Relaxed structures: P63/mmc Re(10-10) on Fd-3m MgAl2O4(100)

8 cells of Re(10-10) on 3 of MgAl2O4(100), with [1-210] along [011]; the film is strained by +3.6% and −3.9% in the plane and +0.4% along its normal. The learned potential PET-MAD placed the film on the substrate, for up to three pairs of terminations. DFT then relaxed up to 6 Å on each side of the interface, with the rest of the substrate held and the rest of the film rigid, and the same atoms of each slab alone.

The interface (Al54Mg27O108Re80), relaxed in r2SCAN+rVV10:
269
Lattice="5.7005 0 0 0 17.1015 0 0 0 44.8" pbc="T T F"
O 1.285 3.203 7.141
O 1.285 8.904 7.141
O 1.285 14.604 7.141
O 4.088 4.568 7.69
O 4.088 10.269 7.69
O 4.088 15.969 7.69
Al 5.66 3.941 7.775
Al 5.66 9.642 7.775
Al 5.66 15.342 7.775
Mg 2.751 3.095 8.312
Mg 2.751 8.796 8.312
Mg 2.751 14.496 8.312
O 5.614 1.124 9.385
Al 4.183 5.614 9.424
O 5.614 6.825 9.385
Al 4.183 11.314 9.424
O 5.614 12.525 9.385
Al 4.183 17.015 9.424
O 2.785 1.272 9.491
O 0.094 4.374 9.515
O 2.785 6.973 9.491
O 0.094 10.075 9.515
O 2.785 12.673 9.491
O 0.094 15.775 9.515
Al 1.347 0.054 9.749
Al 1.347 5.754 9.749
Al 1.347 11.455 9.749
O 2.715 4.439 9.761
O 2.715 10.139 9.761
O 2.715 15.84 9.761
Mg 0.008 2.702 10.555
Mg 0.008 8.403 10.555
Mg 0.008 14.103 10.555
O 4.086 0.012 11.434
O 4.086 5.713 11.434
O 4.086 11.413 11.434
O 1.56 0.078 11.553
Al 2.87 1.448 11.578
Al 2.835 4.283 11.598
O 1.56 5.779 11.553
Al 2.87 7.149 11.578
Al 2.835 9.983 11.598
O 1.56 11.479 11.553
Al 2.87 12.849 11.578
Al 2.835 15.684 11.598
O 1.573 2.844 11.701
O 4.125 2.849 11.678
O 1.573 8.545 11.701
O 4.125 8.55 11.678
O 1.573 14.245 11.701
O 4.125 14.25 11.678
Mg 5.639 5.698 12.601
Mg 5.639 11.399 12.601
Mg 5.639 17.099 12.601
O 2.85 1.578 13.492
O 2.85 4.122 13.492
O 2.85 7.279 13.492
O 2.85 9.823 13.492
O 2.85 12.979 13.492
O 2.85 15.523 13.492
Al 1.425 2.85 13.6
Al 4.275 2.85 13.6
Al 1.425 8.551 13.6
Al 4.275 8.551 13.6
Al 1.425 14.251 13.6
Al 4.275 14.251 13.6
O 0 1.578 13.709
O 0 4.122 13.709
O 0 7.279 13.709
O 0 9.823 13.709
O 0 12.979 13.709
O 0 15.523 13.709
Mg 2.85 0 14.608
Mg 2.85 5.7 14.608
Mg 2.85 11.401 14.608
O 1.272 2.85 15.507
O 4.429 2.85 15.507
O 1.272 8.551 15.507
O 4.429 8.551 15.507
O 1.272 14.251 15.507
O 4.429 14.251 15.507
Al 0 1.425 15.616
Al 0 4.275 15.616
Al 0 7.126 15.616
Al 0 9.976 15.616
Al 0 12.826 15.616
Al 0 15.676 15.616
O 1.272 0 15.724
O 4.429 0 15.724
O 1.272 5.7 15.724
O 4.429 5.7 15.724
O 1.272 11.401 15.724
O 4.429 11.401 15.724
Mg 2.85 2.85 16.623
Mg 2.85 8.551 16.623
Mg 2.85 14.251 16.623
O 0 1.272 17.523
O 0 4.429 17.523
O 0 6.972 17.523
O 0 10.129 17.523
O 0 12.673 17.523
O 0 15.83 17.523
Al 1.425 0 17.631
Al 4.275 0 17.631
Al 1.425 5.7 17.631
Al 4.275 5.7 17.631
Al 1.425 11.401 17.631
Al 4.275 11.401 17.631
O 2.85 1.272 17.739
O 2.85 4.429 17.739
O 2.85 6.972 17.739
O 2.85 10.129 17.739
O 2.85 12.673 17.739
O 2.85 15.83 17.739
Mg 0 2.85 18.639
Mg 0 8.551 18.639
Mg 0 14.251 18.639
O 1.578 0 19.538
O 4.122 0 19.538
O 1.578 5.7 19.538
O 4.122 5.7 19.538
O 1.578 11.401 19.538
O 4.122 11.401 19.538
Al 2.85 1.425 19.646
Al 2.85 4.275 19.646
Al 2.85 7.126 19.646
Al 2.85 9.976 19.646
Al 2.85 12.826 19.646
Al 2.85 15.676 19.646
O 1.578 2.85 19.755
O 4.122 2.85 19.755
O 1.578 8.551 19.755
O 4.122 8.551 19.755
O 1.578 14.251 19.755
O 4.122 14.251 19.755
Mg 0.003 11.353 20.644
Mg 5.697 5.651 20.669
Mg 5.693 17.054 20.663
O 2.867 7.294 21.546
O 2.86 12.966 21.539
O 2.842 1.564 21.581
O 2.845 4.109 21.569
O 2.872 9.83 21.567
Al 1.432 14.254 21.644
O 2.844 15.528 21.568
O 5.699 1.562 21.745
Al 1.425 2.843 21.687
Al 4.262 2.845 21.665
O 0.027 7.314 21.675
Al 1.462 8.563 21.683
Al 4.283 8.569 21.655
O 0.008 12.968 21.686
Al 4.263 14.248 21.652
O 0.005 4.062 21.797
O 0.042 9.809 21.826
O 5.69 15.481 21.796
Mg 2.904 5.717 22.65
Mg 2.964 11.403 22.693
Mg 2.842 17.086 22.768
Al 5.671 7.074 23.47
Al 0.031 12.755 23.499
O 1.285 14.163 23.512
Al 5.629 1.323 23.558
O 4.393 2.792 23.648
O 4.54 5.703 23.574
O 1.296 8.471 23.641
O 4.437 8.499 23.628
O 4.401 14.142 23.609
O 1.234 2.788 23.654
O 1.292 5.74 23.732
O 4.59 11.403 23.711
O 4.487 17.04 23.736
Al 5.61 4.256 23.776
Al 5.681 9.933 23.769
Al 5.627 15.589 23.765
O 1.419 11.497 23.894
O 1.204 17.058 23.898
Mg 2.83 2.691 24.828
Mg 2.776 14.052 24.764
Mg 2.942 8.343 24.977
Al 1.551 5.593 25.483
O 0.152 4.529 25.622
O 0.272 10.086 25.579
O 0.348 15.35 25.582
O 2.685 0.98 25.683
O 3.008 6.506 25.723
Al 1.763 11.166 25.668
Al 1.299 16.884 25.757
O 1.702 12.977 26.237
Re 0.076 14.195 27.345
Re 3.062 1.338 27.536
Re 0.036 9.798 27.464
Re 0.083 5.589 27.565
Re 3.035 5.576 27.574
Re 3.005 9.892 27.562
Re 3.022 14.201 27.584
Re 0.129 1.308 27.66
Re 1.55 3.438 28.307
Re 4.351 3.43 28.287
Re 1.602 7.764 28.295
Re 4.478 7.753 28.293
Re 4.411 12.001 28.261
Re 1.542 12.057 28.298
Re 4.405 16.299 28.31
Re 1.591 16.282 28.356
Re 1.558 5.602 29.835
Re 1.541 9.902 29.82
Re 1.589 1.333 29.901
Re 4.409 5.606 29.899
Re 4.417 14.148 29.867
Re 1.535 14.15 29.853
Re 4.414 1.329 29.981
Re 4.416 9.881 29.97
Re 0.134 3.462 30.641
Re 2.987 3.468 30.631
Re 2.99 7.74 30.634
Re 0.147 7.753 30.633
Re 0.119 12.016 30.623
Re 2.98 12.03 30.598
Re 0.129 16.301 30.661
Re 3.013 16.274 30.666
Re 0.146 1.334 32.305
Re 2.991 1.333 32.283
Re 0.141 5.611 32.271
Re 2.987 5.607 32.269
Re 0.138 9.878 32.259
Re 2.977 9.881 32.265
Re 2.982 14.149 32.271
Re 0.141 14.151 32.26
Re 1.563 3.468 33.021
Re 4.413 3.468 33.021
Re 1.563 7.743 33.021
Re 4.413 7.743 33.021
Re 1.563 12.019 33.021
Re 4.413 12.019 33.021
Re 1.563 16.294 33.021
Re 4.413 16.294 33.021
Re 1.562 1.328 34.643
Re 4.412 1.328 34.643
Re 1.562 5.604 34.643
Re 4.412 5.604 34.643
Re 1.562 9.879 34.643
Re 4.412 9.879 34.643
Re 1.562 14.154 34.643
Re 4.412 14.154 34.643
Re 0.137 3.465 35.45
Re 2.988 3.465 35.45
Re 0.137 7.741 35.45
Re 2.988 7.741 35.45
Re 0.137 12.016 35.45
Re 2.988 12.016 35.45
Re 0.137 16.291 35.45
Re 2.988 16.291 35.45
Re 0.134 1.327 37.047
Re 2.984 1.327 37.047
Re 0.134 5.602 37.047
Re 2.984 5.602 37.047
Re 0.134 9.878 37.047
Re 2.984 9.878 37.047
Re 0.134 14.153 37.047
Re 2.984 14.153 37.047
Re 1.563 3.463 37.684
Re 4.413 3.463 37.684
Re 1.563 7.739 37.684
Re 4.413 7.739 37.684
Re 1.563 12.014 37.684
Re 4.413 12.014 37.684
Re 1.563 16.29 37.684
Re 4.413 16.29 37.684

The strained slab of P63/mmc Re(10-10) alone (Re80), relaxed in r2SCAN+rVV10:
80
Lattice="5.7005 0 0 0 17.1015 0 0 0 24" pbc="T T F"
Re 0.156 1.328 6.977
Re 3.006 1.328 6.977
Re 0.156 5.604 6.977
Re 3.006 5.604 6.977
Re 0.156 9.879 6.977
Re 3.006 9.879 6.977
Re 0.156 14.154 6.977
Re 3.006 14.154 6.977
Re 1.579 3.466 7.63
Re 4.43 3.466 7.63
Re 1.58 7.741 7.63
Re 4.43 7.741 7.63
Re 1.58 12.017 7.63
Re 4.43 12.017 7.63
Re 1.579 16.292 7.63
Re 4.43 16.292 7.63
Re 1.581 1.328 9.239
Re 4.431 1.328 9.239
Re 1.581 5.603 9.239
Re 4.431 5.603 9.239
Re 1.581 9.879 9.239
Re 4.431 9.879 9.239
Re 1.581 14.154 9.239
Re 4.431 14.154 9.239
Re 0.155 3.466 9.995
Re 3.006 3.466 9.995
Re 0.155 7.741 9.995
Re 3.006 7.741 9.995
Re 0.155 12.017 9.995
Re 3.006 12.017 9.995
Re 0.155 16.292 9.995
Re 3.006 16.292 9.995
Re 0.155 1.328 11.633
Re 3.006 1.328 11.633
Re 0.155 5.603 11.633
Re 3.006 5.603 11.633
Re 0.156 9.879 11.633
Re 3.006 9.879 11.633
Re 0.155 14.154 11.633
Re 3.006 14.154 11.633
Re 1.581 3.466 12.379
Re 4.431 3.466 12.379
Re 1.581 7.742 12.379
Re 4.431 7.742 12.379
Re 1.581 12.017 12.379
Re 4.431 12.017 12.379
Re 1.581 16.293 12.379
Re 4.431 16.293 12.379
Re 1.58 1.327 14.001
Re 4.431 1.327 14.001
Re 1.58 5.602 14.001
Re 4.431 5.602 14.001
Re 1.58 9.877 14.001
Re 4.431 9.877 14.001
Re 1.58 14.153 14.001
Re 4.431 14.153 14.001
Re 0.155 3.464 14.807
Re 3.006 3.464 14.807
Re 0.155 7.739 14.807
Re 3.006 7.739 14.807
Re 0.155 12.014 14.807
Re 3.006 12.014 14.807
Re 0.155 16.29 14.807
Re 3.006 16.29 14.807
Re 0.152 1.325 16.405
Re 3.003 1.325 16.405
Re 0.152 5.601 16.405
Re 3.003 5.601 16.405
Re 0.152 9.876 16.405
Re 3.003 9.876 16.405
Re 0.152 14.151 16.405
Re 3.003 14.151 16.405
Re 1.581 3.462 17.041
Re 4.431 3.462 17.041
Re 1.581 7.737 17.041
Re 4.431 7.737 17.041
Re 1.581 12.013 17.041
Re 4.431 12.013 17.041
Re 1.581 16.288 17.041
Re 4.431 16.288 17.041
